Relaxed structures from a DFT study of interstitial Ni at the Lomer edge dislocation in Si (Fd-3m)

They can include metastable forms and reference structures, such as a clean host or a free molecule. Learned potentials proposed many of the starting structures, and made any amorphous part.

The defect in the dipole's cell (NiSi560, charge +2), relaxed in r2SCAN:
561
Lattice="19.118 -19.3038 -1.9265 19.1181 19.3038 1.9234 0 0 15.3992" pbc="T T T"
Si 19.234 -17.212 0.025
Si 17.396 -15.835 0.001
Si 21.239 -15.841 0.005
Si 15.895 -11.68 -0.003
Si 19.628 -11.736 -0.003
Si 23.469 -11.725 -0.003
Si 12.127 -11.559 -0.002
Si 25.446 -10.364 -0.004
Si 10.195 -10.291 -0.002
Si 14.051 -10.291 -0.002
Si 17.782 -10.315 -0.004
Si 21.549 -10.341 -0.004
Si 8.267 -6.468 -0.002
Si 12.107 -6.468 -0.002
Si 15.817 -6.304 -0.004
Si 19.521 -6.189 -0.004
Si 23.384 -6.166 -0.004
Si 31.231 -6.057 -0.004
Si 27.329 -6.043 -0.004
Si 10.188 -5.231 -0.002
Si 6.485 -5.015 -0.001
Si 13.892 -5.015 -0.003
Si 17.572 -4.806 -0.004
Si 21.386 -4.801 -0.004
Si 33.286 -4.774 -0.004
Si 25.272 -4.74 -0.004
Si 29.277 -4.581 -0.003
Ni 34.074 -1.586 0.002
Si 9.005 -1.237 -0.002
Si 11.383 -1.238 -0.002
Si 5.432 -0.758 -0.001
Si 14.968 -0.756 -0.003
Si 1.593 -0.709 0
Si 18.84 -0.703 -0.003
Si 22.72 -0.665 -0.004
Si 31.909 -0.671 -0.003
Si 36.12 -0.556 -0.003
Si 26.67 -0.549 -0.003
Si 18.849 -18.585 1.924
Si 17.585 -14.483 1.926
Si 21.407 -14.48 1.93
Si 19.533 -13.101 1.924
Si 23.402 -13.123 1.925
Si 15.828 -12.991 1.923
Si 10.19 -9.011 1.923
Si 14.046 -9.008 1.922
Si 17.779 -8.979 1.921
Si 21.545 -8.951 1.922
Si 25.442 -8.932 1.923
Si 29.302 -8.928 1.925
Si 8.259 -7.743 1.923
Si 12.124 -7.742 1.923
Si 15.891 -7.616 1.922
Si 19.623 -7.556 1.921
Si 23.462 -7.566 1.922
Si 27.365 -7.485 1.924
Si 10.188 -3.987 1.923
Si 6.583 -3.715 1.924
Si 13.795 -3.715 1.922
Si 17.374 -3.451 1.921
Si 21.201 -3.431 1.921
Si 25.14 -3.345 1.922
Si 33.399 -3.314 1.858
Si 29.249 -3.138 1.937
Si 8.503 -2.468 1.923
Si 11.876 -2.47 1.924
Si 4.987 -2.087 1.923
Si 15.393 -2.087 1.922
Si 19.191 -2.045 1.922
Si 23.046 -2.018 1.922
Si 35.592 -1.951 1.867
Si 27.031 -1.902 1.925
Si 31.463 -1.934 1.941
Si 7.945 1.904 1.924
Si 12.445 1.903 1.923
Si 3.952 2.031 1.926
Si 16.445 2.027 1.923
Si 20.306 2.055 1.922
Si 24.11 2.094 1.922
Si 34.54 2.09 1.926
Si 27.642 2.461 1.911
Si 31.022 2.468 1.926
Si 10.194 3.121 1.923
Si 14.341 3.35 1.923
Si 6.051 3.354 1.924
Si 18.292 3.44 1.923
Si 22.126 3.459 1.924
Si 25.72 3.711 1.918
Si 32.939 3.717 1.921
Si 29.328 3.981 1.917
Si 8.255 7.489 1.923
Si 12.128 7.49 1.922
Si 16.034 7.576 1.923
Si 19.876 7.566 1.923
Si 23.61 7.622 1.922
Si 27.38 7.744 1.921
Si 10.19 8.932 1.923
Si 14.054 8.94 1.922
Si 17.953 8.962 1.923
Si 21.722 8.987 1.924
Si 25.457 9.011 1.922
Si 23.676 13.001 1.923
Si 16.097 13.145 1.923
Si 19.968 13.117 1.923
Si 18.098 14.504 1.924
Si 21.921 14.497 1.923
Si 19.202 -17.245 3.849
Si 21.216 -15.86 3.847
Si 17.383 -15.845 3.846
Si 15.894 -11.679 3.848
Si 19.627 -11.736 3.849
Si 23.469 -11.725 3.85
Si 12.126 -11.56 3.847
Si 25.446 -10.363 3.849
Si 10.195 -10.292 3.848
Si 14.049 -10.292 3.848
Si 17.781 -10.315 3.847
Si 21.548 -10.341 3.848
Si 8.269 -6.469 3.848
Si 12.108 -6.468 3.848
Si 15.818 -6.304 3.846
Si 19.523 -6.187 3.846
Si 23.388 -6.164 3.847
Si 31.277 -6.017 3.835
Si 10.189 -5.231 3.848
Si 6.487 -5.016 3.849
Si 13.893 -5.015 3.848
Si 17.574 -4.806 3.846
Si 21.389 -4.8 3.846
Si 25.279 -4.739 3.848
Si 33.349 -4.706 3.823
Si 9 -1.236 3.848
Si 11.38 -1.236 3.848
Si 5.413 -0.757 3.849
Si 14.966 -0.756 3.847
Si 1.543 -0.702 3.849
Si 18.838 -0.703 3.847
Si 22.716 -0.665 3.847
Si 35.899 -0.655 3.834
Si 31.947 -0.558 3.838
Si 26.658 -0.547 3.848
Si 7.545 0.555 3.848
Si 12.837 0.554 3.848
Si 3.604 0.677 3.849
Si 16.78 0.675 3.848
Si 20.658 0.714 3.848
Si 24.531 0.765 3.849
Si 34.081 0.762 3.843
Si 28.123 1.239 3.845
Si 30.504 1.24 3.849
Si 10.194 4.581 3.848
Si 6.173 4.75 3.849
Si 14.215 4.747 3.848
Si 18.108 4.811 3.848
Si 21.926 4.815 3.848
Si 25.613 5.014 3.843
Si 33.024 5.02 3.845
Si 29.318 5.228 3.842
Si 8.232 6.044 3.849
Si 12.154 6.043 3.848
Si 16.108 6.174 3.848
Si 19.976 6.198 3.848
Si 23.687 6.306 3.846
Si 27.398 6.468 3.845
Si 31.237 6.469 3.845
Si 21.719 10.325 3.848
Si 25.452 10.296 3.846
Si 14.051 10.376 3.847
Si 17.95 10.355 3.847
Si 16.03 11.741 3.847
Si 19.874 11.749 3.848
Si 23.609 11.687 3.848
Si 18.278 15.885 3.836
Si 22.119 15.854 3.848
Si 20.304 17.261 3.847
Si 27.336 -6.044 3.853
Si 29.29 -4.586 3.855
Si 12.117 11.818 3.852
Si 18.846 -18.587 5.772
Si 17.577 -14.49 5.772
Si 21.396 -14.492 5.771
Si 19.527 -13.107 5.771
Si 23.394 -13.13 5.771
Si 15.824 -12.993 5.772
Si 10.19 -9.013 5.773
Si 14.046 -9.008 5.772
Si 17.779 -8.978 5.771
Si 21.547 -8.95 5.771
Si 25.444 -8.931 5.773
Si 29.313 -8.916 5.768
Si 8.259 -7.744 5.774
Si 12.123 -7.742 5.773
Si 15.891 -7.616 5.772
Si 19.624 -7.555 5.771
Si 23.465 -7.565 5.772
Si 27.368 -7.484 5.775
Si 10.188 -3.987 5.773
Si 6.582 -3.715 5.774
Si 13.795 -3.714 5.772
Si 17.376 -3.45 5.77
Si 21.207 -3.43 5.771
Si 25.157 -3.341 5.771
Si 33.465 -3.332 5.767
Si 29.305 -3.114 5.771
Si 8.502 -2.469 5.773
Si 11.875 -2.469 5.773
Si 4.985 -2.089 5.773
Si 15.394 -2.087 5.772
Si 19.194 -2.044 5.772
Si 23.054 -2.016 5.772
Si 35.567 -2.009 5.764
Si 27.054 -1.896 5.772
Si 31.561 -1.896 5.77
Si 7.939 1.904 5.773
Si 12.443 1.903 5.773
Si 3.941 2.028 5.774
Si 16.443 2.027 5.773
Si 20.303 2.055 5.772
Si 24.104 2.096 5.773
Si 34.516 2.092 5.769
Si 27.626 2.472 5.77
Si 31.002 2.474 5.773
Si 10.191 3.12 5.773
Si 6.044 3.351 5.773
Si 14.34 3.35 5.773
Si 18.29 3.441 5.774
Si 22.121 3.46 5.774
Si 25.707 3.72 5.772
Si 32.921 3.721 5.771
Si 29.314 3.99 5.771
Si 8.255 7.489 5.775
Si 12.129 7.491 5.773
Si 16.034 7.577 5.772
Si 19.875 7.567 5.773
Si 23.61 7.621 5.771
Si 27.379 7.742 5.77
Si 10.19 8.931 5.775
Si 14.054 8.942 5.772
Si 17.952 8.964 5.772
Si 21.722 8.987 5.773
Si 25.457 9.01 5.771
Si 23.679 13 5.773
Si 19.972 13.122 5.77
Si 16.109 13.151 5.766
Si 18.105 14.513 5.766
Si 21.925 14.497 5.772
Si 19.201 -17.246 7.697
Si 21.215 -15.861 7.696
Si 17.383 -15.846 7.698
Si 15.894 -11.679 7.695
Si 19.627 -11.736 7.694
Si 23.469 -11.726 7.693
Si 12.126 -11.561 7.699
Si 25.446 -10.365 7.694
Si 10.195 -10.292 7.699
Si 14.049 -10.292 7.698
Si 17.781 -10.315 7.695
Si 21.548 -10.342 7.695
Si 8.269 -6.469 7.698
Si 12.108 -6.468 7.698
Si 15.818 -6.303 7.696
Si 19.524 -6.187 7.695
Si 23.391 -6.163 7.696
Si 27.346 -6.034 7.696
Si 31.274 -6.027 7.696
Si 10.189 -5.231 7.698
Si 6.487 -5.016 7.699
Si 13.893 -5.014 7.697
Si 17.575 -4.806 7.696
Si 21.391 -4.8 7.696
Si 25.284 -4.738 7.696
Si 33.336 -4.732 7.695
Si 29.307 -4.571 7.696
Si 8.999 -1.236 7.697
Si 11.379 -1.236 7.698
Si 5.411 -0.757 7.698
Si 14.966 -0.757 7.696
Si 1.541 -0.703 7.699
Si 18.839 -0.703 7.696
Si 22.717 -0.665 7.696
Si 35.905 -0.662 7.697
Si 26.662 -0.547 7.697
Si 31.958 -0.549 7.696
Si 7.543 0.555 7.697
Si 12.836 0.554 7.698
Si 3.602 0.675 7.698
Si 16.78 0.675 7.698
Si 20.658 0.714 7.698
Si 24.532 0.765 7.698
Si 34.09 0.764 7.696
Si 28.122 1.241 7.697
Si 30.503 1.242 7.697
Si 10.192 4.581 7.697
Si 6.17 4.748 7.698
Si 14.215 4.748 7.698
Si 18.107 4.812 7.698
Si 21.923 4.816 7.698
Si 25.607 5.02 7.697
Si 33.017 5.021 7.696
Si 29.312 5.233 7.697
Si 8.23 6.043 7.699
Si 12.154 6.044 7.698
Si 16.107 6.175 7.698
Si 19.974 6.2 7.699
Si 23.682 6.31 7.698
Si 27.393 6.471 7.697
Si 31.233 6.471 7.696
Si 21.72 10.326 7.697
Si 25.453 10.294 7.697
Si 14.056 10.38 7.696
Si 17.951 10.358 7.695
Si 16.033 11.748 7.694
Si 23.61 11.686 7.697
Si 12.134 11.836 7.692
Si 19.875 11.752 7.696
Si 18.29 15.877 7.695
Si 22.119 15.853 7.697
Si 20.305 17.259 7.696
Si 18.848 -18.586 9.622
Si 17.584 -14.484 9.618
Si 21.406 -14.481 9.612
Si 19.533 -13.102 9.619
Si 23.401 -13.124 9.617
Si 15.828 -12.991 9.62
Si 10.19 -9.011 9.623
Si 14.047 -9.008 9.622
Si 17.779 -8.979 9.62
Si 21.546 -8.951 9.619
Si 25.443 -8.933 9.617
Si 29.313 -8.917 9.622
Si 8.259 -7.743 9.623
Si 12.124 -7.742 9.623
Si 15.892 -7.616 9.621
Si 19.624 -7.556 9.62
Si 23.464 -7.566 9.619
Si 27.367 -7.485 9.616
Si 10.188 -3.987 9.623
Si 6.582 -3.715 9.623
Si 13.794 -3.714 9.621
Si 17.376 -3.45 9.62
Si 21.207 -3.43 9.62
Si 25.157 -3.341 9.62
Si 33.464 -3.333 9.625
Si 29.306 -3.114 9.622
Si 8.502 -2.469 9.622
Si 11.875 -2.469 9.623
Si 4.985 -2.089 9.623
Si 15.394 -2.087 9.622
Si 19.194 -2.045 9.622
Si 23.054 -2.017 9.621
Si 35.567 -2.01 9.629
Si 27.054 -1.896 9.621
Si 31.561 -1.897 9.622
Si 7.939 1.903 9.622
Si 12.443 1.903 9.622
Si 3.94 2.027 9.622
Si 16.443 2.027 9.622
Si 20.303 2.055 9.622
Si 24.104 2.096 9.622
Si 34.515 2.092 9.623
Si 27.626 2.472 9.623
Si 31.001 2.473 9.621
Si 10.191 3.12 9.622
Si 14.34 3.35 9.623
Si 6.043 3.35 9.621
Si 18.29 3.441 9.623
Si 22.121 3.46 9.623
Si 25.707 3.719 9.623
Si 32.921 3.721 9.621
Si 29.314 3.99 9.623
Si 8.259 7.493 9.621
Si 12.131 7.493 9.622
Si 16.035 7.579 9.622
Si 19.874 7.569 9.623
Si 23.61 7.622 9.624
Si 27.379 7.743 9.623
Si 10.197 8.939 9.621
Si 14.056 8.945 9.622
Si 17.952 8.967 9.623
Si 21.722 8.989 9.624
Si 25.457 9.01 9.623
Si 23.679 13 9.622
Si 16.109 13.146 9.622
Si 19.973 13.118 9.623
Si 18.108 14.508 9.623
Si 21.925 14.496 9.622
Si 19.233 -17.212 11.52
Si 17.395 -15.837 11.542
Si 21.239 -15.841 11.537
Si 15.895 -11.68 11.546
Si 19.628 -11.736 11.544
Si 23.469 -11.726 11.544
Si 12.127 -11.559 11.548
Si 25.446 -10.364 11.544
Si 10.195 -10.291 11.548
Si 14.051 -10.291 11.547
Si 17.782 -10.315 11.545
Si 21.549 -10.341 11.545
Si 8.269 -6.468 11.548
Si 12.108 -6.468 11.547
Si 15.818 -6.304 11.545
Si 19.523 -6.188 11.545
Si 23.388 -6.165 11.544
Si 27.336 -6.044 11.539
Si 10.189 -5.231 11.548
Si 6.487 -5.016 11.548
Si 13.893 -5.015 11.546
Si 17.574 -4.806 11.546
Si 21.389 -4.8 11.545
Si 25.28 -4.74 11.544
Si 29.291 -4.587 11.537
Si 8.999 -1.236 11.547
Si 11.379 -1.236 11.548
Si 5.413 -0.757 11.548
Si 14.967 -0.757 11.546
Si 1.543 -0.702 11.55
Si 18.839 -0.703 11.546
Si 22.716 -0.665 11.545
Si 26.659 -0.548 11.545
Si 7.545 0.555 11.547
Si 12.837 0.554 11.547
Si 3.604 0.676 11.548
Si 16.78 0.675 11.547
Si 20.658 0.713 11.547
Si 24.532 0.765 11.547
Si 34.08 0.761 11.549
Si 28.123 1.239 11.548
Si 30.503 1.24 11.544
Si 10.194 4.581 11.546
Si 6.173 4.75 11.544
Si 14.216 4.748 11.547
Si 18.108 4.811 11.548
Si 21.925 4.816 11.548
Si 33.024 5.02 11.547
Si 8.233 6.044 11.544
Si 12.155 6.044 11.546
Si 16.108 6.175 11.547
Si 19.976 6.199 11.548
Si 27.398 6.468 11.549
Si 31.237 6.468 11.548
Si 21.719 10.327 11.549
Si 25.452 10.295 11.547
Si 14.056 10.379 11.548
Si 17.951 10.358 11.55
Si 23.609 11.687 11.548
Si 22.119 15.852 11.548
Si 20.305 17.259 11.548
Si 31.276 -6.019 11.556
Si 33.348 -4.708 11.568
Si 35.898 -0.657 11.56
Si 31.946 -0.558 11.554
Si 25.613 5.015 11.552
Si 29.317 5.229 11.551
Si 23.687 6.307 11.55
Si 16.033 11.747 11.551
Si 12.133 11.835 11.551
Si 19.874 11.753 11.55
Si 18.29 15.876 11.551
Si 18.98 -18.509 13.472
Si 17.585 -14.485 13.471
Si 21.404 -14.482 13.47
Si 19.533 -13.102 13.471
Si 23.401 -13.124 13.47
Si 15.828 -12.992 13.471
Si 10.19 -9.011 13.472
Si 14.046 -9.008 13.472
Si 17.779 -8.979 13.47
Si 21.545 -8.951 13.47
Si 25.442 -8.933 13.469
Si 29.302 -8.928 13.466
Si 8.259 -7.742 13.473
Si 12.124 -7.742 13.473
Si 15.891 -7.616 13.471
Si 19.623 -7.556 13.47
Si 23.462 -7.566 13.47
Si 27.365 -7.485 13.468
Si 10.188 -3.987 13.472
Si 6.582 -3.715 13.473
Si 13.795 -3.715 13.471
Si 17.375 -3.451 13.47
Si 21.202 -3.431 13.47
Si 25.141 -3.345 13.47
Si 33.4 -3.315 13.532
Si 29.25 -3.139 13.456
Si 8.502 -2.468 13.472
Si 11.876 -2.47 13.472
Si 4.987 -2.087 13.474
Si 15.393 -2.087 13.472
Si 19.191 -2.045 13.472
Si 23.047 -2.018 13.47
Si 35.589 -1.954 13.527
Si 27.032 -1.902 13.469
Si 31.464 -1.934 13.452
Si 7.945 1.904 13.471
Si 12.445 1.903 13.472
Si 3.952 2.031 13.469
Si 16.445 2.027 13.472
Si 20.306 2.055 13.472
Si 24.11 2.095 13.473
Si 34.539 2.089 13.466
Si 27.642 2.461 13.482
Si 31.022 2.468 13.467
Si 10.194 3.121 13.471
Si 6.051 3.354 13.47
Si 14.341 3.35 13.472
Si 18.292 3.44 13.473
Si 22.126 3.459 13.473
Si 25.72 3.711 13.478
Si 32.939 3.717 13.471
Si 29.328 3.981 13.476
Si 8.255 7.488 13.469
Si 12.129 7.49 13.471
Si 16.034 7.576 13.472
Si 19.876 7.567 13.473
Si 23.61 7.622 13.473
Si 27.38 7.744 13.472
Si 10.19 8.93 13.469
Si 14.054 8.942 13.471
Si 17.953 8.963 13.473
Si 21.722 8.988 13.473
Si 25.457 9.011 13.473
Si 23.678 13 13.473
Si 19.971 13.122 13.477
Si 16.108 13.151 13.479
Si 18.105 14.513 13.481
Si 21.925 14.497 13.473
Si 7.555 0.556 15.397
Si 12.838 0.555 15.397
Si 3.632 0.681 15.398
Si 16.782 0.675 15.397
Si 20.661 0.713 15.397
Si 24.539 0.763 15.397
Si 34.191 0.768 15.396
Si 28.167 1.215 15.396
Si 30.575 1.228 15.396
Si 10.194 4.58 15.396
Si 6.173 4.749 15.396
Si 14.216 4.747 15.397
Si 18.108 4.811 15.397
Si 21.926 4.815 15.397
Si 25.612 5.017 15.397
Si 33.023 5.018 15.395
Si 29.319 5.232 15.396
Si 8.232 6.044 15.396
Si 12.154 6.043 15.396
Si 16.108 6.173 15.397
Si 19.976 6.198 15.398
Si 23.685 6.308 15.398
Si 27.398 6.469 15.397
Si 31.239 6.47 15.396
Si 21.72 10.325 15.398
Si 25.452 10.296 15.397
Si 14.051 10.375 15.397
Si 17.951 10.354 15.398
Si 16.031 11.741 15.398
Si 19.874 11.749 15.398
Si 23.609 11.687 15.398
Si 12.117 11.817 15.392
Si 18.277 15.885 15.411
Si 22.119 15.854 15.398
Si 20.304 17.262 15.398
